Relaxed structures from a DFT study of interstitial Si at the Si core of the basal 30° Shockley partial in SiC (P63mc)

They can include metastable forms and reference structures, such as a clean host or a free molecule. Learned potentials proposed many of the starting structures, and made any amorphous part.

The defect in the dipole's cell (C448Si449), relaxed in r2SCAN:
897
Lattice="19.1785 -20.1684 -0.681 18.2296 20.1684 0.7312 0 0 12.3107" pbc="T T T"
Si 11.867 0.263 0.043
C 19.027 -2.835 0.147
C 24.164 -2.83 0.075
Si 20.783 -2.198 0.114
C 15.389 -0.332 0.079
C 17.277 -17.959 0.2
Si 20.84 -17.334 0.203
C 20.887 -5.354 0.235
Si 19.093 -4.73 0.222
Si 15.482 -2.221 0.186
C 15.557 -15.436 0.287
C 20.891 -15.443 0.254
Si 19.117 -14.811 0.264
C 19.143 -12.915 0.292
C 24.504 -12.928 0.32
Si 15.587 -12.291 0.323
Si 20.927 -12.292 0.294
C 15.593 -10.406 0.322
C 20.932 -10.401 0.304
Si 17.369 -9.775 0.301
Si 22.713 -9.766 0.328
C 17.36 -7.882 0.281
C 22.702 -7.864 0.321
Si 15.58 -7.264 0.294
Si 20.914 -7.247 0.282
C 15.558 -5.378 0.266
Si 13.778 -4.759 0.307
Si 24.442 -4.702 0.27
C 13.736 -2.865 0.271
Si 10.25 -2.321 0.335
C 13.808 -12.906 0.36
C 10.259 -10.395 0.421
C 26.29 -10.406 0.396
Si 12.038 -9.778 0.371
C 12.034 -7.896 0.352
Si 10.255 -7.289 0.414
Si 26.284 -7.201 0.421
C 10.25 -5.417 0.419
C 26.279 -5.26 0.417
Si 28.072 -9.771 0.466
C 28.068 -7.857 0.503
Si 8.481 -4.788 0.495
C 8.488 -2.909 0.536
C 31.702 -5.368 0.627
Si 29.929 -4.718 0.592
Si 8.669 0.245 0.594
C 3.228 -2.847 0.675
C 30.04 -2.832 0.703
Si 5.004 -2.224 0.656
Si 31.817 -2.2 0.738
C 5.079 -0.329 0.754
Si 3.332 0.311 0.785
Si 27.389 -1.898 0.929
C 31.905 -0.303 0.859
Si 30.162 0.346 0.921
Si 35.435 0.319 0.853
C 3.43 2.201 0.88
Si 7.053 2.785 0.943
C 8.85 2.112 0.992
C 30.21 2.241 1.026
Si 33.746 2.843 0.967
C 7.092 4.683 1.002
Si 5.306 5.336 0.97
Si 7.114 7.858 1.049
Si 28.478 2.951 1.121
C 28.491 4.814 1.15
Si 10.699 5.294 1.126
Si 32.021 5.372 1.066
C 10.692 7.208 1.131
Si 26.712 5.414 1.221
C 26.711 7.293 1.22
Si 12.476 7.847 1.211
Si 28.49 7.9 1.164
C 12.472 9.745 1.224
Si 24.93 10.396 1.222
C 24.933 12.277 1.22
C 24.993 2.266 1.289
Si 23.22 2.87 1.346
C 12.497 4.681 1.259
C 23.181 4.756 1.304
Si 16.076 5.347 1.325
Si 21.403 5.374 1.329
C 16.054 7.242 1.285
C 21.385 7.264 1.302
Si 17.83 7.873 1.303
Si 23.156 7.895 1.276
C 17.823 9.762 1.295
C 23.153 9.774 1.262
Si 14.257 10.382 1.27
Si 19.601 10.397 1.293
C 14.268 12.281 1.296
C 19.612 12.289 1.303
Si 12.49 12.91 1.27
Si 17.837 12.911 1.316
Si 23.164 12.906 1.27
C 23.18 14.789 1.303
Si 21.418 15.428 1.344
Si 25.061 0.374 1.379
C 14.338 2.187 1.416
C 19.701 2.216 1.41
Si 12.523 2.784 1.351
Si 17.913 2.836 1.415
C 17.864 4.724 1.351
C 17.866 14.801 1.352
Si 16.097 15.434 1.358
C 16.153 17.33 1.423
Si 17.939 17.961 1.433
C 23.334 -0.294 1.49
Si 19.796 0.322 1.516
C 18.016 19.857 1.508
C 18.05 -0.322 1.561
Si 14.447 0.297 1.593
C 19.938 -17.961 1.728
Si 18.173 -17.331 1.747
C 16.383 -2.848 1.725
C 21.697 -2.822 1.687
Si 18.135 -2.211 1.676
Si 23.461 -2.178 1.669
C 12.659 -0.354 1.69
C 18.22 -15.441 1.797
Si 16.45 -14.808 1.825
Si 21.795 -14.817 1.802
C 21.821 -12.918 1.832
Si 18.254 -12.293 1.835
C 18.26 -10.404 1.839
Si 20.038 -9.771 1.839
C 14.694 -7.884 1.842
C 20.028 -7.874 1.823
Si 18.245 -7.256 1.813
C 18.219 -5.367 1.774
C 23.571 -5.337 1.818
Si 16.435 -4.742 1.787
Si 21.769 -4.719 1.771
Si 12.824 -2.236 1.803
C 16.474 -12.915 1.853
Si 12.925 -12.279 1.908
Si 23.608 -12.297 1.856
C 12.929 -10.401 1.902
C 23.61 -10.399 1.875
Si 14.703 -9.775 1.864
Si 25.395 -9.765 1.925
C 25.386 -7.853 1.941
Si 12.913 -7.27 1.879
Si 23.594 -7.237 1.866
C 12.893 -5.383 1.862
Si 11.113 -4.761 1.941
C 11.065 -2.835 1.948
Si 9.367 -9.778 1.969
C 9.364 -7.902 1.958
Si 7.593 -7.279 2.019
C 7.601 -5.404 2.044
Si 27.263 -4.766 2.018
Si 28.999 -7.265 2.063
C 29.041 -5.39 2.097
Si 5.843 -4.753 2.107
Si 7.668 -2.261 2.118
Si 32.609 -4.732 2.193
C 5.881 -2.859 2.168
Si 2.358 -2.211 2.226
C 7.829 -0.37 2.197
C 27.552 -2.983 2.299
C 32.683 -2.834 2.282
Si 29.288 -2.221 2.346
Si 34.468 -2.205 2.298
C 2.429 -0.316 2.302
Si 0.678 0.317 2.328
Si 6.03 0.285 2.282
Si 27.659 0.509 2.314
C 34.542 -0.309 2.384
Si 32.783 0.326 2.422
C 6.129 2.173 2.45
Si 4.348 2.818 2.436
C 29.321 -0.315 2.489
C 32.854 2.217 2.504
C 4.397 4.711 2.493
Si 9.781 2.725 2.621
Si 31.1 2.86 2.566
C 9.792 4.643 2.63
C 31.13 4.748 2.611
Si 8.002 5.307 2.565
C 8.01 7.218 2.592
C 27.627 2.339 2.69
Si 29.372 5.41 2.681
C 29.378 7.289 2.694
Si 9.795 7.845 2.661
C 9.793 9.749 2.692
Si 25.861 2.91 2.798
C 25.833 4.784 2.78
Si 13.395 5.326 2.8
Si 24.059 5.392 2.828
C 13.378 7.226 2.766
C 18.723 7.252 2.848
C 24.046 7.278 2.811
Si 15.157 7.861 2.814
Si 20.496 7.882 2.841
Si 25.821 7.899 2.766
C 15.151 9.752 2.814
C 20.49 9.767 2.829
C 25.818 9.773 2.752
Si 11.583 10.375 2.76
Si 16.932 10.389 2.834
Si 22.266 10.4 2.806
C 11.597 12.271 2.794
C 22.274 12.287 2.811
Si 15.167 12.907 2.845
Si 20.503 12.912 2.843
C 26.076 -0.302 2.932
C 11.606 2.133 2.894
C 22.353 2.228 2.904
Si 15.236 2.822 2.943
Si 20.573 2.847 2.934
C 15.19 4.711 2.864
C 20.527 4.734 2.88
Si 18.745 5.359 2.882
C 16.944 12.285 2.851
C 15.201 14.799 2.884
C 20.526 14.798 2.877
Si 18.761 15.432 2.901
Si 22.44 0.334 3.016
C 17.033 2.205 2.963
C 18.809 17.327 2.961
C 15.397 -0.336 3.122
C 20.692 -0.311 3.071
Si 17.141 0.31 3.075
C 19.035 -2.836 3.23
C 24.479 -2.813 3.223
Si 20.796 -2.199 3.201
C 17.279 -17.958 3.278
Si 20.842 -17.335 3.279
C 20.892 -15.444 3.332
Si 19.117 -14.811 3.341
C 15.559 -5.379 3.34
C 20.888 -5.358 3.316
Si 19.096 -4.731 3.302
C 13.736 -2.87 3.327
Si 15.483 -2.224 3.251
Si 11.788 0.252 3.291
C 15.558 -15.436 3.364
C 13.809 -12.906 3.437
C 19.143 -12.916 3.369
C 24.501 -12.927 3.397
Si 15.587 -12.291 3.399
Si 20.927 -12.293 3.372
C 15.593 -10.406 3.397
C 20.932 -10.401 3.382
Si 12.038 -9.778 3.447
Si 17.369 -9.775 3.377
Si 22.714 -9.768 3.407
C 12.034 -7.896 3.429
C 17.36 -7.883 3.357
C 22.703 -7.866 3.4
Si 15.581 -7.265 3.371
Si 20.915 -7.249 3.361
Si 13.779 -4.761 3.379
Si 24.49 -4.716 3.353
Si 26.284 -2.177 3.376
C 10.259 -10.393 3.499
C 26.29 -10.41 3.475
Si 28.077 -9.782 3.546
Si 10.254 -7.29 3.481
Si 26.286 -7.247 3.506
C 10.248 -5.419 3.489
C 26.284 -5.359 3.495
C 28.076 -7.876 3.58
Si 8.478 -4.794 3.583
C 8.475 -2.92 3.647
Si 10.227 -2.319 3.595
C 31.712 -5.373 3.712
Si 29.945 -4.733 3.686
C 3.229 -2.847 3.747
Si 5.006 -2.223 3.725
C 5.089 -0.329 3.797
Si 3.337 0.31 3.842
Si 8.594 0.261 3.843
C 30.091 -2.843 3.858
Si 31.843 -2.195 3.858
Si 35.439 0.32 3.933
C 31.895 -0.297 3.963
Si 30.135 0.355 4.029
C 3.433 2.2 3.955
Si 7.039 2.801 4.028
Si 33.748 2.844 4.046
Si 5.302 5.34 4.048
C 8.814 2.136 4.088
C 30.219 2.241 4.113
C 7.084 4.693 4.081
Si 32.023 5.373 4.143
Si 7.113 7.855 4.127
C 10.217 -0.51 4.157
Si 28.481 2.915 4.213
C 28.49 4.794 4.231
Si 10.7 5.294 4.201
C 10.693 7.207 4.208
Si 28.49 7.902 4.241
C 12.503 4.685 4.331
Si 26.717 5.41 4.3
C 26.713 7.291 4.297
Si 12.477 7.845 4.292
C 12.473 9.742 4.309
C 23.153 9.773 4.338
Si 14.258 10.38 4.35
Si 24.93 10.397 4.298
C 24.933 12.279 4.297
Si 12.494 12.904 4.348
Si 23.164 12.906 4.345
C 25.004 2.245 4.355
Si 12.535 2.794 4.423
Si 23.227 2.859 4.419
C 17.863 4.723 4.428
C 23.185 4.748 4.381
Si 16.075 5.346 4.403
Si 21.406 5.37 4.406
C 16.054 7.241 4.364
C 21.387 7.262 4.38
Si 17.83 7.872 4.381
Si 23.157 7.894 4.352
C 17.823 9.761 4.373
Si 19.602 10.396 4.37
C 14.271 12.278 4.376
C 19.612 12.288 4.381
Si 17.838 12.91 4.395
C 17.868 14.799 4.432
C 23.181 14.789 4.376
Si 16.1 15.433 4.44
Si 21.418 15.429 4.419
C 23.367 -0.3 4.548
Si 25.125 0.349 4.453
C 14.353 2.189 4.487
C 19.697 2.215 4.486
Si 17.91 2.834 4.492
C 16.161 17.329 4.509
Si 17.943 17.961 4.514
C 18.031 -0.321 4.639
Si 19.786 0.32 4.591
C 18.018 19.857 4.588
C 21.735 -2.824 4.747
Si 23.513 -2.186 4.731
C 12.843 -0.369 4.745
Si 14.53 0.296 4.653
C 19.942 -17.962 4.806
Si 18.175 -17.331 4.825
Si 21.782 -4.723 4.843
C 16.372 -2.845 4.802
Si 18.129 -2.21 4.751
C 18.221 -15.441 4.875
Si 16.451 -14.807 4.903
Si 21.792 -14.814 4.881
C 16.473 -12.914 4.931
C 21.818 -12.917 4.91
Si 18.253 -12.293 4.913
Si 23.607 -12.299 4.935
C 18.259 -10.405 4.916
Si 14.708 -9.78 4.941
Si 20.038 -9.772 4.917
C 14.704 -7.897 4.919
C 20.026 -7.876 4.9
Si 18.242 -7.257 4.89
Si 23.598 -7.24 4.945
C 12.925 -5.422 4.939
C 18.215 -5.368 4.85
C 23.583 -5.343 4.893
Si 16.429 -4.74 4.864
Si 12.867 -2.264 4.875
Si 12.927 -12.276 4.985
C 12.93 -10.399 4.979
C 23.609 -10.403 4.954
Si 9.368 -9.774 5.047
Si 25.393 -9.773 5.009
C 9.368 -7.894 5.036
C 25.385 -7.869 5.026
Si 12.93 -7.289 4.956
Si 11.153 -4.841 5.014
Si 27.202 -4.678 5.03
C 11.164 -3.012 5.017
C 27.222 -2.749 4.996
Si 7.592 -7.281 5.098
Si 28.974 -7.239 5.139
C 7.594 -5.408 5.125
C 28.989 -5.335 5.172
Si 5.834 -4.759 5.186
C 5.848 -2.872 5.247
Si 7.605 -2.253 5.2
Si 32.612 -4.731 5.275
Si 2.367 -2.211 5.305
Si 29.063 -2.16 5.301
C 7.617 -0.36 5.298
C 32.7 -2.837 5.375
Si 34.475 -2.204 5.385
C 2.449 -0.315 5.379
Si 0.687 0.316 5.406
Si 5.933 0.301 5.373
C 29.186 -0.268 5.534
C 34.55 -0.307 5.463
Si 32.797 0.331 5.496
C 6.105 2.187 5.53
Si 4.338 2.83 5.516
C 32.86 2.221 5.583
Si 31.106 2.865 5.643
C 4.391 4.718 5.572
Si 8.004 5.307 5.642
Si 9.8 2.738 5.689
C 9.798 4.65 5.707
C 31.133 4.752 5.688
C 8.01 7.218 5.671
Si 9.796 7.843 5.741
C 27.597 2.366 5.764
Si 29.376 5.417 5.751
C 13.376 7.224 5.847
C 29.381 7.294 5.768
Si 25.821 7.904 5.841
C 9.792 9.746 5.774
C 25.819 9.778 5.828
Si 11.576 10.384 5.838
C 10.244 -0.519 5.897
Si 25.841 2.923 5.868
C 15.188 4.71 5.945
C 25.825 4.793 5.855
Si 13.393 5.322 5.882
Si 24.054 5.398 5.904
C 18.723 7.253 5.925
C 24.045 7.282 5.888
Si 15.156 7.861 5.893
Si 20.496 7.882 5.918
C 15.15 9.753 5.894
C 20.49 9.768 5.906
Si 16.932 10.389 5.912
Si 22.267 10.401 5.883
C 11.58 12.29 5.871
C 16.944 12.285 5.93
C 22.275 12.289 5.888
Si 15.167 12.908 5.925
Si 20.504 12.913 5.92
C 25.953 -0.288 6.014
C 11.637 2.152 5.954
C 17.028 2.205 6.043
C 22.355 2.227 5.976
Si 15.23 2.821 6.023
Si 20.573 2.847 6.007
C 20.527 4.735 5.956
Si 18.745 5.359 5.958
C 15.202 14.798 5.965
C 20.529 14.799 5.956
Si 18.763 15.433 5.98
C 18.815 17.328 6.042
C 20.696 -0.312 6.136
Si 22.448 0.333 6.073
Si 27.6 0.547 6.132
C 15.385 -0.332 6.231
Si 11.867 0.263 6.198
Si 17.132 0.311 6.169
C 19.04 -2.836 6.296
C 24.43 -2.804 6.323
Si 15.477 -2.221 6.337
Si 20.805 -2.201 6.261
C 17.28 -17.957 6.357
Si 20.841 -17.334 6.359
C 15.558 -15.434 6.442
C 20.891 -15.444 6.41
Si 19.117 -14.811 6.419
C 19.143 -12.916 6.448
Si 20.927 -12.293 6.45
C 17.359 -7.883 6.435
Si 15.58 -7.265 6.449
Si 20.914 -7.249 6.437
C 15.556 -5.38 6.419
C 20.89 -5.358 6.387
Si 19.097 -4.732 6.374
Si 24.474 -4.703 6.435
C 13.732 -2.866 6.424
Si 26.21 -2.135 6.391
C 13.809 -12.902 6.514
C 24.504 -12.93 6.475
Si 15.587 -12.29 6.478
C 15.593 -10.406 6.477
C 20.932 -10.402 6.459
Si 12.039 -9.777 6.526
Si 17.369 -9.776 6.455
Si 22.713 -9.768 6.484
C 12.034 -7.895 6.507
C 22.702 -7.866 6.477
C 26.281 -5.309 6.55
Si 13.777 -4.759 6.461
Si 10.249 -2.321 6.49
C 10.26 -10.392 6.576
C 26.291 -10.41 6.555
Si 28.074 -9.774 6.623
Si 10.255 -7.289 6.569
Si 26.286 -7.221 6.572
C 10.25 -5.417 6.574
C 28.07 -7.862 6.658
Si 8.481 -4.788 6.65
Si 29.907 -4.701 6.745
C 8.488 -2.909 6.691
Si 8.669 0.245 6.749
C 31.685 -5.354 6.784
C 3.23 -2.847 6.831
C 29.959 -2.804 6.838
Si 5.005 -2.224 6.811
Si 31.777 -2.194 6.894
C 5.08 -0.329 6.91
Si 3.333 0.311 6.941
C 31.895 -0.297 7.016
Si 35.439 0.321 7.011
C 3.431 2.201 7.036
Si 30.154 0.345 7.082
C 8.85 2.112 7.147
Si 7.053 2.785 7.098
Si 33.75 2.846 7.124
Si 5.306 5.335 7.126
C 30.209 2.244 7.181
C 7.092 4.683 7.158
Si 32.023 5.378 7.22
Si 7.114 7.855 7.206
Si 28.484 2.972 7.285
C 28.494 4.827 7.305
Si 10.699 5.294 7.283
C 10.692 7.208 7.289
Si 28.491 7.904 7.317
C 24.99 2.261 7.433
C 12.497 4.681 7.415
Si 26.715 5.426 7.373
C 16.054 7.243 7.441
C 26.712 7.301 7.372
Si 12.475 7.849 7.37
Si 23.155 7.897 7.429
C 12.469 9.749 7.385
C 23.153 9.775 7.416
Si 14.254 10.386 7.427
Si 19.601 10.397 7.447
Si 24.93 10.397 7.377
C 24.933 12.278 7.375
Si 12.48 12.919 7.425
Si 23.164 12.906 7.425
Si 25.057 0.363 7.539
Si 12.522 2.783 7.507
Si 23.215 2.87 7.495
C 17.862 4.725 7.505
C 23.179 4.756 7.458
Si 16.075 5.348 7.48
Si 21.401 5.374 7.484
C 21.385 7.265 7.458
Si 17.829 7.874 7.458
C 17.823 9.762 7.451
C 14.261 12.287 7.453
C 19.612 12.289 7.459
Si 17.837 12.912 7.473
C 17.867 14.801 7.51
C 23.181 14.789 7.459
Si 16.098 15.435 7.519
Si 21.419 15.429 7.5
C 23.323 -0.292 7.64
C 14.338 2.188 7.571
C 19.694 2.217 7.559
Si 17.909 2.837 7.567
C 16.162 17.33 7.592
Si 17.943 17.962 7.595
C 18.041 -0.323 7.707
Si 14.445 0.296 7.747
Si 19.784 0.322 7.657
C 18.019 19.858 7.665
C 21.705 -2.823 7.825
Si 18.124 -2.212 7.817
Si 23.472 -2.177 7.805
C 12.658 -0.354 7.845
C 19.939 -17.96 7.885
Si 18.174 -17.33 7.903
C 18.216 -5.37 7.923
Si 16.432 -4.743 7.938
Si 21.77 -4.721 7.919
C 16.375 -2.85 7.872
C 18.22 -15.44 7.954
Si 16.451 -14.806 7.981
Si 21.796 -14.817 7.958
C 16.473 -12.914 8.009
C 21.821 -12.918 7.987
Si 18.253 -12.293 7.991
Si 23.608 -12.297 8.011
C 18.26 -10.405 7.994
C 23.611 -10.4 8.03
Si 14.703 -9.774 8.019
Si 20.037 -9.772 7.993
C 14.694 -7.884 7.998
C 20.026 -7.877 7.976
Si 12.913 -7.269 8.034
Si 18.243 -7.257 7.966
Si 23.593 -7.236 8.021
C 12.892 -5.383 8.017
C 23.572 -5.339 7.971
C 27.202 -2.716 8.002
Si 12.823 -2.237 7.957
Si 12.926 -12.277 8.064
C 12.929 -10.399 8.057
Si 9.367 -9.777 8.124
Si 25.394 -9.764 8.083
C 9.365 -7.901 8.113
C 25.385 -7.852 8.097
Si 11.113 -4.761 8.096
Si 27.19 -4.653 8.095
C 11.064 -2.835 8.104
Si 7.593 -7.279 8.175
Si 28.968 -7.223 8.216
C 7.602 -5.404 8.2
C 28.977 -5.315 8.246
Si 5.844 -4.752 8.263
Si 32.59 -4.723 8.349
C 5.882 -2.859 8.324
Si 7.668 -2.262 8.274
C 32.645 -2.826 8.43
Si 2.361 -2.211 8.383
Si 29.056 -2.152 8.369
C 7.83 -0.37 8.352
Si 6.03 0.285 8.437
Si 34.448 -2.202 8.452
C 2.43 -0.315 8.458
C 34.539 -0.306 8.537
Si 0.679 0.318 8.484
Si 27.628 0.558 8.49
C 29.274 -0.28 8.627
Si 32.781 0.33 8.574
C 6.129 2.173 8.605
Si 4.348 2.818 8.592
C 4.398 4.711 8.649
C 32.854 2.221 8.657
Si 31.102 2.872 8.716
Si 8.003 5.307 8.721
C 8.011 7.219 8.75
C 27.611 2.377 8.843
Si 9.781 2.725 8.777
C 9.792 4.643 8.786
C 31.132 4.758 8.762
Si 29.373 5.418 8.839
C 29.379 7.295 8.849
Si 9.795 7.848 8.819
Si 25.845 2.949 8.933
C 25.829 4.812 8.924
C 13.377 7.228 8.922
Si 25.82 7.903 8.92
C 9.79 9.754 8.851
C 25.818 9.776 8.907
Si 11.573 10.391 8.915
C 11.573 12.3 8.949
C 11.606 2.133 9.05
C 22.335 2.24 9.049
C 15.189 4.711 9.02
C 20.52 4.74 9.034
Si 13.395 5.327 8.956
Si 18.74 5.362 9.036
Si 24.052 5.406 8.98
C 18.721 7.255 9.003
C 24.043 7.287 8.965
Si 15.156 7.864 8.97
Si 20.493 7.886 8.995
C 15.148 9.756 8.971
C 20.489 9.77 8.983
Si 16.93 10.392 8.989
Si 22.266 10.401 8.961
C 16.939 12.289 9.007
C 22.274 12.288 8.966
Si 15.16 12.913 9.001
Si 20.503 12.912 8.998
C 15.188 14.806 9.04
C 20.527 14.798 9.033
C 26.016 -0.223 9.089
Si 22.398 0.346 9.147
C 17.033 2.205 9.118
Si 15.235 2.822 9.098
Si 20.561 2.853 9.083
Si 18.762 15.433 9.057
C 18.813 17.327 9.12
C 20.661 -0.311 9.209
Si 17.139 0.309 9.227
Si 20.752 -2.199 9.321
C 15.396 -0.337 9.276
C 17.278 -17.957 9.433
Si 20.842 -17.334 9.435
Si 19.088 -4.733 9.45
C 19.006 -2.839 9.366
C 24.401 -2.784 9.384
Si 15.481 -2.225 9.403
Si 26.193 -2.088 9.405
Si 11.789 0.252 9.447
C 15.557 -15.435 9.52
C 20.892 -15.444 9.488
Si 19.117 -14.811 9.497
C 19.143 -12.916 9.525
Si 20.927 -12.293 9.527
C 20.931 -10.402 9.537
Si 17.369 -9.775 9.533
C 17.36 -7.882 9.512
Si 15.581 -7.264 9.527
Si 20.911 -7.251 9.512
C 15.559 -5.379 9.494
C 20.881 -5.362 9.461
Si 13.779 -4.761 9.534
Si 24.464 -4.693 9.508
C 13.736 -2.87 9.482
C 13.809 -12.904 9.593
C 24.502 -12.925 9.553
Si 15.587 -12.29 9.555
C 15.593 -10.406 9.553
C 26.29 -10.403 9.631
Si 12.038 -9.777 9.603
Si 22.713 -9.768 9.56
C 12.035 -7.895 9.585
C 22.7 -7.869 9.552
Si 10.255 -7.29 9.637
Si 26.283 -7.208 9.646
C 10.249 -5.419 9.644
C 26.272 -5.294 9.621
C 10.259 -10.392 9.655
Si 28.073 -9.766 9.7
C 28.067 -7.851 9.735
Si 8.479 -4.794 9.739
Si 29.894 -4.688 9.828
C 8.476 -2.92 9.803
Si 10.228 -2.319 9.751
C 31.676 -5.349 9.862
C 3.231 -2.847 9.903
C 29.927 -2.797 9.93
Si 5.007 -2.223 9.881
Si 31.755 -2.185 9.976
C 5.089 -0.329 9.953
Si 3.337 0.31 9.998
Si 8.595 0.26 9.998
C 31.882 -0.29 10.102
Si 35.436 0.32 10.086
C 3.434 2.2 10.111
Si 30.135 0.381 10.156
C 8.814 2.136 10.244
Si 7.039 2.801 10.183
Si 33.746 2.845 10.2
C 7.084 4.693 10.237
Si 5.302 5.342 10.204
C 10.218 -0.51 10.314
C 30.215 2.262 10.251
Si 32.022 5.374 10.298
Si 7.113 7.86 10.283
Si 28.473 2.926 10.371
C 28.487 4.803 10.386
Si 10.701 5.295 10.357
C 10.693 7.21 10.364
Si 12.475 7.851 10.446
Si 28.489 7.904 10.397
Si 25.019 0.484 10.521
C 24.961 2.339 10.473
C 12.503 4.686 10.486
C 23.167 4.776 10.534
Si 26.714 5.418 10.455
C 16.053 7.242 10.518
C 21.381 7.271 10.535
C 26.711 7.296 10.453
Si 17.829 7.875 10.536
Si 23.154 7.898 10.508
C 12.468 9.752 10.462
C 17.822 9.763 10.528
C 23.153 9.776 10.494
Si 14.253 10.388 10.505
Si 19.601 10.397 10.526
Si 24.93 10.398 10.454
C 14.258 12.29 10.53
C 19.611 12.29 10.536
C 24.934 12.279 10.452
Si 12.476 12.924 10.504
Si 17.836 12.912 10.55
Si 23.164 12.907 10.5
C 23.181 14.789 10.532
C 14.355 2.189 10.643
C 19.696 2.217 10.642
Si 12.536 2.794 10.578
Si 17.909 2.835 10.648
Si 23.196 2.899 10.562
C 17.861 4.724 10.584
Si 16.074 5.346 10.558
Si 21.395 5.384 10.561
C 17.865 14.802 10.586
Si 16.095 15.436 10.592
Si 21.419 15.429 10.575
C 23.298 -0.275 10.674
Si 19.779 0.321 10.744
C 16.152 17.331 10.657
Si 17.938 17.962 10.667
C 18.016 19.857 10.743
Si 23.346 -2.172 10.812
C 18.027 -0.322 10.794
Si 14.532 0.295 10.81
C 21.626 -2.828 10.868
Si 18.123 -2.211 10.904
C 12.844 -0.369 10.901
C 19.941 -17.962 10.961
Si 18.174 -17.331 10.98
C 18.22 -15.441 11.031
Si 21.793 -14.813 11.036
Si 18.242 -7.256 11.045
C 18.214 -5.366 11.005
C 23.565 -5.346 11.039
Si 16.429 -4.74 11.019
Si 21.757 -4.723 10.99
C 16.369 -2.845 10.957
C 27.126 -2.716 11.03
Si 12.87 -2.264 11.032
Si 16.45 -14.808 11.059
C 16.473 -12.914 11.087
C 21.82 -12.915 11.065
Si 12.926 -12.278 11.141
Si 18.253 -12.292 11.068
Si 23.608 -12.295 11.09
C 12.93 -10.4 11.135
C 18.259 -10.404 11.072
C 23.611 -10.396 11.108
Si 14.708 -9.78 11.097
Si 20.037 -9.771 11.072
C 14.705 -7.897 11.076
C 20.026 -7.874 11.056
Si 12.93 -7.289 11.112
Si 23.59 -7.237 11.093
C 12.926 -5.422 11.095
Si 9.368 -9.774 11.203
Si 25.396 -9.758 11.161
C 9.368 -7.894 11.192
C 25.387 -7.841 11.175
Si 11.153 -4.841 11.17
Si 27.167 -4.64 11.178
C 11.165 -3.012 11.173
Si 7.592 -7.281 11.254
Si 28.964 -7.217 11.296
C 7.594 -5.408 11.28
C 28.967 -5.303 11.329
Si 5.834 -4.759 11.341
Si 32.6 -4.728 11.421
C 5.849 -2.872 11.403
Si 7.605 -2.253 11.356
C 32.665 -2.831 11.492
Si 2.365 -2.211 11.459
Si 34.456 -2.203 11.521
Si 29.055 -2.085 11.501
C 7.618 -0.36 11.453
C 2.448 -0.315 11.534
Si 5.933 0.301 11.529
C 34.543 -0.308 11.612
Si 0.685 0.316 11.56
Si 32.789 0.329 11.644
C 29.224 -0.211 11.653
C 6.105 2.187 11.686
C 32.855 2.22 11.735
Si 4.338 2.83 11.672
C 4.391 4.719 11.727
Si 9.8 2.738 11.844
Si 31.101 2.864 11.793
C 31.13 4.751 11.843
Si 8.005 5.309 11.797
C 8.011 7.22 11.826
C 27.585 2.352 11.91
C 9.798 4.651 11.862
Si 29.372 5.415 11.908
C 29.379 7.293 11.925
Si 9.795 7.847 11.895
C 9.79 9.754 11.927
C 25.814 -0.101 12.023
Si 25.834 2.926 12.015
C 25.821 4.798 12.011
Si 13.393 5.323 12.036
C 13.377 7.225 11.999
C 24.043 7.286 12.043
Si 15.156 7.862 12.047
Si 25.82 7.903 11.999
C 15.149 9.754 12.046
C 25.819 9.777 11.985
Si 11.572 10.392 11.993
Si 22.266 10.401 12.039
C 11.571 12.302 12.027
C 22.275 12.29 12.044
Si 25.686 -1.949 12.065
C 10.245 -0.518 12.053
C 11.637 2.152 12.109
C 22.355 2.239 12.133
C 15.188 4.71 12.1
C 20.524 4.738 12.112
Si 18.743 5.361 12.115
Si 24.05 5.403 12.059
C 18.722 7.254 12.08
Si 20.494 7.886 12.074
C 20.49 9.77 12.062
Si 16.931 10.391 12.066
C 16.941 12.287 12.083
Si 15.163 12.911 12.078
Si 20.503 12.913 12.075
C 15.194 14.802 12.115
C 20.528 14.8 12.11
Si 18.762 15.434 12.133
Si 22.435 0.345 12.23
C 17.031 2.205 12.201
Si 15.232 2.821 12.179
Si 20.572 2.85 12.165
C 18.812 17.328 12.194
C 20.69 -0.309 12.297
Si 17.137 0.31 12.329
Si 27.583 0.504 12.271
